Relaxed structures: KMo2AgC2

One point defect at a time was put into KMo2AgC2: Ag-on-C antisite; Ag vacancy; Ag interstitial. The perfect cell has 24 atoms. Its lattice was held, and the atoms relaxed.

KMo2AgC2 (P-6m2), relaxed in PBEsol (VASP):
{"group": "P-6m2", "cell": {"a": 3.114, "c": 10.834}, "sites": [["Ag", "1d", "1/3", "2/3", 0.5], ["C", "2i", "2/3", "1/3", 0.2056], ["K", "1c", "1/3", "2/3", 0], ["Mo", "2g", 0, 0, 0.2862]]}

A neutral Ag-on-C antisite in KMo2AgC2 (P-6m2), 24-atom cell, relaxed in PBEsol (VASP):
{"group": "P3m1", "cell": {"a": 6.228, "c": 10.834}, "sites": [["Ag", "1b", "1/3", "2/3", 0.1741], ["Ag", "1c", "2/3", "1/3", 0.5239], ["Ag", "3d", 0.1629, 0.3257, 0.4976], ["C", "1b", "1/3", "2/3", 0.813], ["C", "3d", 0.3295, 0.1648, 0.204], ["C", "3d", 0.3379, 0.1689, 0.7863], ["K", "1c", "2/3", "1/3", 0.0043], ["K", "3d", 0.1526, 0.3052, 0.9865], ["Mo", "1a", 0, 0, 0.2773], ["Mo", "1a", 0, 0, 0.7087], ["Mo", "3d", 0.019, 0.5095, 0.7151], ["Mo", "3d", 0.5297, 0.0595, 0.31]]}

A neutral Ag vacancy in KMo2AgC2 (P-6m2), 24-atom cell, relaxed in PBEsol (VASP):
{"group": "P-6m2", "cell": {"a": 6.228, "c": 10.834}, "sites": [["Ag", "3k", 0.0017, 0.5009, 0.5], ["C", "2i", "2/3", "1/3", 0.2029], ["C", "6n", 0.1647, 0.3294, 0.2097], ["K", "1a", 0, 0, 0], ["K", "3j", 0.0038, 0.5019, 0], ["Mo", "2h", "1/3", "2/3", 0.2897], ["Mo", "6n", 0.3423, 0.1712, 0.2867]]}

A neutral Ag interstitial in KMo2AgC2 (P-6m2), 24-atom cell, relaxed in PBEsol (VASP):
{"group": "P-6", "cell": {"a": 6.228, "c": 10.834}, "sites": [["Ag", "1c", "1/3", "2/3", 0], ["Ag", "1e", "2/3", "1/3", 0], ["Ag", "3j", 0.2351, 0.0042, 0], ["C", "2h", "1/3", "2/3", 0.2941], ["C", "6l", 0.3371, 0.1601, 0.2968], ["K", "1f", "2/3", "1/3", 0.5], ["K", "3k", 0.1666, 0.8284, 0.5], ["Mo", "2g", 0, 0, 0.2247], ["Mo", "6l", 0.4934, 0.4922, 0.2142]]}
